Relaxed surfaces of Ba3Cu4P2 (P-3m1)

Miller indices refer to the conventional cell with roughly a = 4.2 Å, c = 13.6 Å. A slab's termination, or an adsorbate's site, needn't be the most stable one. Unless it was free, the lattice is the bulk crystal's, which may come from another functional.

A (01-13) slab (12 Ba, 16 Cu and 8 P atoms), relaxed in r2SCAN+rVV10:
36
Lattice="4.2028 0 0 -2.1014 17.5612 0 0 0 25.3305" pbc="T T F"
Cu 2.101 0.742 8.08
Ba 0 10.104 8.124
P 2.101 12.398 8.223
Ba 2.101 3.999 8.331
Cu 0 6.922 8.31
Ba 2.101 15.554 8.346
Cu 0 1.486 8.834
P 2.101 7.339 8.868
Cu 0 13.196 8.958
Cu 0 3.081 10.628
Cu 2.101 8.921 10.686
P 0 14.864 10.724
Ba 2.101 0.467 11.281
Ba 0 6.347 11.333
Ba 2.101 12.182 11.321
Cu 2.101 3.813 11.629
P 0 9.628 11.615
Cu 2.101 15.562 11.687
Cu 0 11.052 13.644
Cu 2.101 5.24 13.701
P 2.101 16.985 13.715
Ba 0 2.705 13.998
Ba 2.101 8.585 14.05
Ba 0 14.431 14.009
Cu 2.101 0.132 14.645
P 2.101 11.749 14.607
Cu 0 5.972 14.702
Cu 2.101 13.418 16.373
P 2.101 1.713 16.463
Cu 0 7.566 16.496
Cu 0 2.131 17.02
Ba 2.101 5.053 16.999
Ba 0 11.059 16.985
P 0 14.216 17.108
Ba 2.101 16.509 17.207
Cu 2.101 8.31 17.251

A (10-13) slab (12 Ba, 16 Cu and 8 P atoms), relaxed in r2SCAN+rVV10:
36
Lattice="4.2028 0 0 2.1014 17.5612 0 0 0 25.3233" pbc="T T F"
Cu 4.203 12.307 7.954
Ba 4.203 8.832 8.056
Ba 2.101 14.847 8.197
P 2.101 6.525 8.339
Cu 4.203 0.425 8.389
Ba 2.101 3.353 8.569
Cu 2.101 11.486 8.657
P 4.203 17.487 8.875
Cu 4.203 5.75 9.085
Cu 2.101 9.975 10.555
Cu 4.203 15.867 10.625
P 4.203 4.085 10.908
Ba 4.203 12.53 11.047
Ba 4.203 0.908 11.441
Ba 2.101 6.688 11.434
P 2.101 15.1 11.496
Cu 4.203 9.203 11.575
Cu 2.101 3.384 11.887
Cu 2.101 13.634 13.436
Cu 4.203 7.815 13.748
P 2.101 1.918 13.827
Ba 2.101 10.33 13.889
Ba 4.203 16.11 13.882
Ba 4.203 4.487 14.276
P 4.203 12.933 14.416
Cu 4.203 1.151 14.698
Cu 2.101 7.042 14.769
Cu 4.203 11.268 16.239
P 2.101 17.092 16.448
Cu 2.101 5.532 16.666
Ba 2.101 13.665 16.754
Cu 4.203 16.593 16.934
P 2.101 10.493 16.985
Ba 2.101 2.17 17.126
Ba 4.203 8.186 17.268
Cu 4.203 4.711 17.37

A (10-12) slab (24 Ba, 32 Cu and 16 P atoms), relaxed in r2SCAN+rVV10:
72
Lattice="8.4055 0 0 0 15.5614 0 0 0 28.6677" pbc="T T F"
Ba 0 6.239 8.188
Cu 2.124 3.326 8.382
Cu 6.281 3.326 8.382
Ba 2.093 0.311 8.904
Ba 6.313 0.311 8.904
P 4.203 2.809 8.961
P 0 3.081 9.012
Cu 0 13.307 9.092
Cu 4.203 13.319 9.079
Ba 4.203 9.958 9.734
Cu 2.114 12.661 9.943
Cu 6.292 12.661 9.943
Ba 0 10.143 9.992
P 2.043 7.575 10.206
P 6.362 7.575 10.206
Cu 4.203 1.747 11.095
Cu 0 1.821 11.087
Cu 4.203 7.034 11.13
Ba 2.176 4.495 11.237
Ba 6.23 4.495 11.237
Cu 0 6.989 11.297
P 2.098 1.229 12.101
P 6.308 1.229 12.101
Cu 2.11 11.569 12.092
Cu 6.296 11.569 12.092
Ba 4.203 14.141 12.102
Ba 0 14.188 12.122
Cu 4.203 10.942 13.154
Cu 0 10.963 13.206
Ba 2.12 8.403 13.318
Ba 6.285 8.403 13.318
P 0 5.813 13.381
P 4.203 5.836 13.372
Cu 2.1 0.079 14.219
Cu 6.305 0.079 14.219
Ba 0 2.686 14.323
Ba 4.203 2.66 14.345
Cu 2.102 5.267 14.448
Cu 6.303 5.267 14.448
P 0 15.071 15.296
P 4.203 15.094 15.287
Ba 2.082 12.504 15.35
Ba 6.323 12.504 15.35
Cu 4.203 9.944 15.462
Cu 0 9.965 15.514
Ba 4.203 6.72 16.546
P 2.105 4.116 16.567
P 6.301 4.116 16.567
Ba 0 6.767 16.566
Cu 2.093 9.338 16.576
Cu 6.313 9.338 16.576
Ba 2.027 0.851 17.431
Ba 6.378 0.851 17.431
Cu 4.203 13.918 17.371
Cu 0 13.874 17.538
Cu 4.203 3.524 17.58
Cu 0 3.598 17.572
P 2.159 13.332 18.461
P 6.246 13.332 18.461
Cu 2.089 8.246 18.725
Cu 6.316 8.246 18.725
Ba 4.203 10.765 18.676
Ba 0 10.95 18.934
Cu 0 7.588 19.589
Cu 4.203 7.6 19.575
P 4.203 2.265 19.656
P 0 2.536 19.707
Ba 2.11 5.034 19.764
Ba 6.295 5.034 19.764
Cu 2.078 2.02 20.286
Cu 6.327 2.02 20.286
Ba 4.203 14.668 20.48

A (11-26) slab (21 Ba, 28 Cu and 14 P atoms), relaxed in r2SCAN+rVV10:
63
Lattice="7.2794 0 0 0 18.6584 0 0 0 25.1455" pbc="T T F"
Ba 7.12 8.5 7.79
Ba 0.069 14.856 7.824
Ba 0.097 2.302 7.965
Cu 1.132 11.588 7.972
Cu 6.06 11.641 8.023
P 6.157 5.462 8.204
P 1.179 17.966 8.194
Cu 1.04 5.099 8.503
Cu 6.297 17.565 8.48
Ba 3.634 6.974 9.298
Cu 2.385 10.117 9.354
Cu 4.783 10.13 9.358
Ba 3.601 13.292 9.402
Ba 3.69 0.822 9.45
Cu 4.949 3.918 9.533
P 4.75 16.33 9.496
Cu 2.387 16.392 9.468
P 2.565 3.867 9.585
Cu 1.196 8.643 10.827
Cu 6.002 8.688 10.872
Ba 7.227 11.82 10.93
P 1.177 14.868 10.888
Cu 6.037 14.918 10.898
P 6.141 2.439 11.031
Cu 1.274 2.488 11.079
Ba 7.269 5.607 11.263
Ba 0.076 18.093 11.267
Ba 3.57 10.392 12.522
Cu 2.378 13.495 12.508
P 4.762 13.499 12.512
P 2.517 1.098 12.633
Cu 4.901 1.102 12.638
Ba 3.71 4.205 12.624
Cu 2.439 7.301 12.554
Cu 4.841 7.296 12.591
Ba 3.64 16.628 12.573
Ba 0.011 8.99 13.882
Ba 7.203 15.163 13.878
Cu 6.005 12.109 14.066
P 1.139 12.158 14.115
Ba 0.053 2.777 14.216
Cu 1.242 18.337 14.248
Cu 1.277 5.908 14.273
Cu 6.084 5.954 14.318
P 6.102 18.387 14.257
Cu 2.33 10.679 15.612
P 4.714 10.73 15.561
P 2.529 16.925 15.649
Ba 3.678 1.305 15.744
Ba 3.59 13.775 15.695
Cu 4.893 16.864 15.677
Cu 2.496 4.467 15.787
Cu 4.894 4.48 15.791
Ba 3.645 7.623 15.847
Cu 6.24 9.498 16.642
Cu 0.983 15.69 16.665
P 1.123 9.135 16.942
P 6.1 15.29 16.951
Cu 1.219 2.956 17.123
Cu 6.148 3.009 17.173
Ba 7.183 12.295 17.181
Ba 7.21 18.4 17.322
Ba 0.159 6.097 17.355
